Relaxed point defects in La3YSe6 (R-3)

Each is one defect in a periodic cell, named by the atoms that it adds and removes. Nearby atoms may have rearranged, and its site needn't be the most stable one. Unless it was free, the lattice is the bulk crystal's, which may come from another functional.

Ca in place of one La atom (CaLa17Se36Y6, charge +1), relaxed in r2SCAN:
60
Lattice="6.2303 -10.7911 0 -6.2303 -10.7911 0 0 0 -14.6443" pbc="T T T"
Se -1.349 -16.321 -13.718
Se 2.491 -14.538 -13.717
Se -1.119 -12.124 -13.681
Se 0.864 -2.198 -13.054
La 2.055 -4.908 -12.758
La 0.746 -9.97 -12.746
La -3.179 -6.504 -12.702
Se 4.846 -10.114 -12.403
Se -5.323 -9.346 -12.43
Y 0.04 -14.312 -12.236
La 4.39 -13.18 -11.738
La -3.239 -11.525 -11.618
Se 2.118 -7.618 -11.561
Se -0.836 -5.154 -11.594
Se -1.706 -8.887 -11.549
Ca -1.189 -18.158 -11.397
Se 1.609 -12.167 -10.949
Se 1.082 -16.424 -10.651
Se -2.403 -14.253 -10.694
Y -0.047 -7.201 -9.777
Se 4.822 -12.825 -8.844
Se -3.783 -11.092 -8.763
Se -0.998 -19.296 -8.748
Se 0.779 -9.291 -8.106
Se 1.366 -5.48 -8.07
Se -2.206 -6.874 -8.025
La 1.998 -12.014 -7.94
La 1.067 -17.308 -7.781
La -3.077 -13.889 -7.77
Y 6.208 -10.78 -7.347
La 3.045 -7.749 -6.853
La -1.98 -9.607 -6.827
La -1.085 -4.295 -6.821
Se -0.767 -12.331 -6.675
Se -1.414 -16.133 -6.597
Se 2.21 -14.703 -6.639
Se 3.733 -10.598 -5.907
Se -4.776 -8.842 -5.848
Se 0.971 -2.254 -5.837
Y 0.022 -14.382 -4.916
Se -1.405 -9.215 -3.92
Se 2.454 -7.467 -3.921
Se -0.999 -4.987 -3.904
Se 0.816 -16.488 -3.194
Se -2.191 -14.053 -3.187
Se 1.419 -12.685 -3.129
La 3.187 -10.272 -3.018
La -4.212 -8.411 -2.988
La 1.093 -2.957 -2.954
Y 0.012 -7.225 -2.436
La -1.962 -16.775 -1.955
La 3.059 -14.974 -1.97
La -1.04 -11.505 -1.976
Se -0.779 -19.529 -1.741
Se 4.825 -12.543 -1.721
Se -3.982 -11.127 -1.743
Se 1.072 -9.486 -0.969
Se 1.459 -5.244 -0.99
Se -2.471 -7.001 -0.917
Y -6.169 -10.84 -0.154

Ca in place of one La atom (CaLa47Se96Y16, charge -1), relaxed in r2SCAN:
160
Lattice="12.4605 7.1941 9.7629 -12.4605 7.1941 9.7629 0 -14.3882 9.7629" pbc="T T T"
Y -0.001 -7.198 4.884
Y 6.223 3.596 4.882
Se -1.438 -2.004 5.846
Se -1.005 2.22 5.845
Se 2.455 -0.245 5.851
Se 1.392 -5.465 6.627
Se -5.428 1.519 6.636
Se 4.036 3.931 6.63
La 3.16 -3.06 6.823
La -4.23 -1.207 6.826
La 1.05 4.258 6.779
Y -0.006 0.013 7.307
La -1.071 -4.272 7.827
La 4.234 1.209 7.826
La -3.139 3.049 7.792
Se -4.036 -3.942 8.017
Se 5.431 -1.53 8.025
Se -1.392 5.46 8.02
Se 1.011 -2.244 8.803
Se -2.441 0.234 8.808
Se 1.439 1.992 8.802
Y -0.011 -14.352 9.808
Y -6.223 -3.609 9.769
Y 6.228 -3.604 9.768
Y 0.002 7.186 9.758
Se -1.425 -9.205 10.713
Se 2.445 -7.438 10.72
Se -1.012 -4.952 10.73
Se -7.662 1.599 10.727
Se 4.8 1.599 10.732
Se -3.783 3.348 10.726
Se 8.671 3.344 10.727
Se -7.239 5.839 10.73
Se 5.23 5.835 10.733
Se -5.417 -5.686 11.499
Se 4.035 -3.265 11.511
Se -4.842 -1.868 11.512
Se 7.624 -1.87 11.509
Se -11.656 5.117 11.499
Se 0.805 5.124 11.516
Se -2.194 7.533 11.51
Se 10.252 7.516 11.507
Se 1.378 -12.665 11.553
La 3.113 -10.279 11.728
La -4.191 -8.451 11.711
La 1.067 -2.93 11.703
La -3.064 0.531 11.701
La 9.396 0.536 11.71
La -10.464 2.395 11.71
La 1.994 2.385 11.698
La -5.163 7.868 11.71
La 7.336 7.894 11.72
Y -0.012 -7.236 12.199
Y -6.232 3.6 12.202
Y 6.235 3.599 12.209
Ca -1.066 -11.472 12.719
La 4.225 -6.001 12.706
La -3.168 -4.142 12.705
La -7.303 -0.677 12.703
La 5.157 -0.682 12.703
La -1.994 4.802 12.699
La 10.462 4.823 12.697
La -9.413 6.684 12.7
La 3.079 6.662 12.7
Se -4.005 -11.137 12.932
Se 5.424 -8.73 12.892
Se -1.394 -1.734 12.905
Se -10.267 -0.344 12.897
Se 2.195 -0.341 12.901
Se -0.802 2.069 12.907
Se 11.661 2.065 12.9
Se -7.615 9.055 12.906
Se 4.837 9.062 12.909
Se 1.012 -9.411 13.689
Se -2.447 -6.941 13.689
Se 1.431 -5.197 13.676
Se 7.235 1.349 13.685
Se -5.222 1.358 13.684
Se -8.673 3.842 13.686
Se 3.785 3.838 13.682
Se -4.79 5.586 13.686
Se 7.658 5.588 13.693
Y -6.199 -10.793 14.632
Y 0.001 -0.005 14.645
Se -7.657 -5.599 15.609
Se 4.79 -5.598 15.609
Se -3.79 -3.841 15.614
Se 8.675 -3.849 15.609
Se -7.235 -1.359 15.607
Se 5.217 -1.363 15.606
Se -1.433 5.199 15.609
Se 2.448 6.943 15.609
Se -1.002 9.432 15.611
Se -4.839 -9.062 16.405
Se 7.619 -9.067 16.393
Se -11.649 -2.078 16.379
Se 0.803 -2.075 16.39
Se -2.194 0.338 16.392
Se 10.265 0.338 16.387
Se 1.391 1.727 16.394
Se -5.421 8.722 16.395
Se 4.039 11.126 16.383
La -3.068 -6.67 16.587
La 9.392 -6.667 16.598
La -10.459 -4.81 16.594
La 1.989 -4.818 16.577
La -5.16 0.674 16.589
La 7.306 0.664 16.592
La 3.169 4.128 16.587
La -4.235 5.989 16.59
La 1.079 11.474 16.599
Y -6.238 -3.601 17.094
Y 6.233 -3.604 17.086
Y 0.005 7.195 17.087
La -7.306 -7.879 17.588
La 5.154 -7.873 17.594
La -1.994 -2.393 17.587
La 10.478 -2.389 17.61
La -9.398 -0.542 17.591
La 3.068 -0.541 17.588
La -1.07 2.921 17.588
La 4.244 8.403 17.582
La -3.155 10.266 17.591
Se -10.266 -7.533 17.795
Se 2.194 -7.536 17.784
Se -0.806 -5.124 17.787
Se 11.666 -5.133 17.751
Se -7.622 1.864 17.78
Se 4.839 1.861 17.781
Se -4.033 3.257 17.787
Se 5.427 5.661 17.789
Se -1.383 12.66 17.784
Se -5.223 -5.836 18.569
Se 7.232 -5.837 18.563
Se -8.677 -3.352 18.569
Se 3.781 -3.359 18.56
Se -4.794 -1.604 18.566
Se 7.657 -1.61 18.562
Se 1.011 4.952 18.567
Se -2.439 7.437 18.567
Se 1.441 9.184 18.567
Se -1.436 -1.997 20.493
Se 2.446 -0.249 20.491
Se -1.008 2.233 20.491
Se 1.39 -5.468 21.272
Se -5.427 1.522 21.276
Se 4.04 3.929 21.274
La 3.172 -3.071 21.471
La -4.243 -1.214 21.475
La 1.077 4.262 21.473
Y 0.003 -0.005 21.972
La -1.068 -4.274 22.471
La 4.252 1.195 22.468
La -3.165 3.058 22.476
Se -4.029 -3.939 22.673
Se 5.429 -1.534 22.659
Se -1.388 5.458 22.657
Se 1.012 -2.241 23.448
Se -2.444 0.239 23.447
Se 1.443 1.985 23.445

Ca in place of one La atom (CaLa47Se96Y16, atomic moments summing to 0.7 μB), relaxed in r2SCAN:
160
Lattice="12.4605 7.1941 9.7629 -12.4605 7.1941 9.7629 0 -14.3882 9.7629" pbc="T T T"
Y -6.203 3.585 4.867
Y 6.22 3.592 4.878
Se -1.44 -2.012 5.843
Se -1.013 2.221 5.842
Se 2.453 -0.25 5.85
Se 1.392 -5.471 6.624
Se -5.438 1.522 6.637
Se 4.035 3.926 6.629
La 3.159 -3.064 6.826
La -4.231 -1.211 6.819
La 1.05 4.257 6.781
Y -0.009 0.012 7.303
La -1.067 -4.274 7.83
La 4.231 1.206 7.825
La -3.138 3.05 7.797
Se -4.039 -3.944 8.009
Se 5.43 -1.533 8.022
Se -1.394 5.46 8.02
Se 1.007 -2.242 8.798
Se -2.447 0.231 8.803
Se 1.432 1.99 8.798
Y -0.013 -14.348 9.799
Y -6.225 -3.608 9.764
Y 6.227 -3.606 9.767
Y 0.002 7.185 9.757
Se -1.428 -9.22 10.716
Se 2.442 -7.446 10.715
Se -1.012 -4.962 10.73
Se -7.665 1.594 10.726
Se 4.798 1.595 10.73
Se -3.785 3.345 10.723
Se 8.672 3.347 10.728
Se -7.241 5.836 10.726
Se 5.218 5.828 10.725
Se -5.423 -5.685 11.499
Se 4.033 -3.269 11.51
Se -4.84 -1.872 11.507
Se 7.623 -1.871 11.507
Se -11.673 5.128 11.51
Se 0.801 5.121 11.513
Se -2.193 7.53 11.51
Se 10.25 7.533 11.527
Se 1.375 -12.676 11.561
La 3.113 -10.281 11.724
La -4.186 -8.44 11.698
La 1.068 -2.931 11.7
La -3.063 0.53 11.702
La 9.392 0.531 11.703
La -10.462 2.401 11.703
La 1.991 2.383 11.696
La -5.161 7.866 11.708
La 7.308 7.875 11.699
Y -0.008 -7.238 12.2
Y -6.231 3.599 12.199
Y 6.227 3.593 12.204
Ca -1.044 -11.468 12.724
La 4.22 -6.006 12.703
La -3.164 -4.138 12.703
La -7.296 -0.68 12.705
La 5.154 -0.684 12.701
La -1.995 4.799 12.698
La 10.455 4.822 12.7
La -9.407 6.681 12.703
La 3.067 6.657 12.698
Se -4.017 -11.152 12.893
Se 5.42 -8.737 12.883
Se -1.394 -1.735 12.9
Se -10.27 -0.339 12.881
Se 2.193 -0.343 12.897
Se -0.802 2.067 12.905
Se 11.667 2.065 12.889
Se -7.618 9.054 12.898
Se 4.833 9.054 12.907
Se 1.015 -9.416 13.689
Se -2.448 -6.943 13.679
Se 1.427 -5.201 13.671
Se 7.237 1.349 13.68
Se -5.224 1.356 13.68
Se -8.679 3.84 13.681
Se 3.782 3.838 13.681
Se -4.794 5.584 13.682
Se 7.654 5.587 13.685
Y 0 -0.008 14.644
Y 12.459 -0.005 14.644
Se -7.658 -5.609 15.603
Se 4.791 -5.6 15.603
Se -3.79 -3.846 15.61
Se 8.679 -3.849 15.61
Se -7.238 -1.362 15.605
Se 5.217 -1.364 15.604
Se -1.433 5.201 15.606
Se 2.447 6.944 15.609
Se -1.008 9.438 15.611
Se -4.839 -9.068 16.39
Se 7.618 -9.067 16.386
Se -11.657 -2.076 16.379
Se 0.802 -2.078 16.388
Se -2.195 0.335 16.391
Se 10.266 0.337 16.39
Se 1.39 1.725 16.39
Se -5.426 8.719 16.393
Se 4.039 11.129 16.382
La -3.062 -6.671 16.582
La 9.389 -6.669 16.59
La -10.455 -4.808 16.581
La 1.987 -4.823 16.572
La -5.159 0.672 16.587
La 7.299 0.664 16.583
La 3.163 4.124 16.583
La -4.238 5.985 16.585
La 1.066 11.476 16.591
Y -6.236 -3.603 17.088
Y 6.228 -3.605 17.081
Y 0.001 7.194 17.084
La -7.296 -7.878 17.59
La 5.148 -7.879 17.582
La -1.994 -2.395 17.584
La 10.473 -2.389 17.609
La -9.395 -0.542 17.589
La 3.066 -0.543 17.581
La -1.073 2.92 17.581
La 4.238 8.398 17.583
La -3.165 10.263 17.586
Se 11.675 -5.135 17.745
Se -10.27 -7.534 17.788
Se 2.19 -7.539 17.777
Se -0.805 -5.126 17.784
Se -7.624 1.862 17.779
Se 4.837 1.862 17.781
Se -4.035 3.256 17.783
Se 5.43 5.659 17.782
Se -1.389 12.661 17.798
Se -5.22 -5.84 18.563
Se 7.228 -5.843 18.553
Se -8.682 -3.359 18.563
Se 3.778 -3.36 18.555
Se -4.797 -1.607 18.562
Se 7.659 -1.607 18.557
Se 1.01 4.954 18.563
Se -2.443 7.44 18.562
Se 1.44 9.194 18.561
Se -1.437 -1.999 20.49
Se 2.45 -0.255 20.491
Se -1.008 2.233 20.488
Se 1.389 -5.468 21.27
Se -5.432 1.52 21.278
Se 4.042 3.92 21.285
La 3.169 -3.078 21.463
La -4.245 -1.216 21.47
La 1.069 4.261 21.465
Y -0.001 -0.007 21.968
La -1.072 -4.276 22.466
La 4.25 1.183 22.463
La -3.168 3.057 22.47
Se 5.453 -1.549 22.637
Se -4.033 -3.94 22.667
Se -1.39 5.461 22.655
Se 1.014 -2.243 23.443
Se -2.446 0.241 23.443
Se 1.447 1.986 23.437
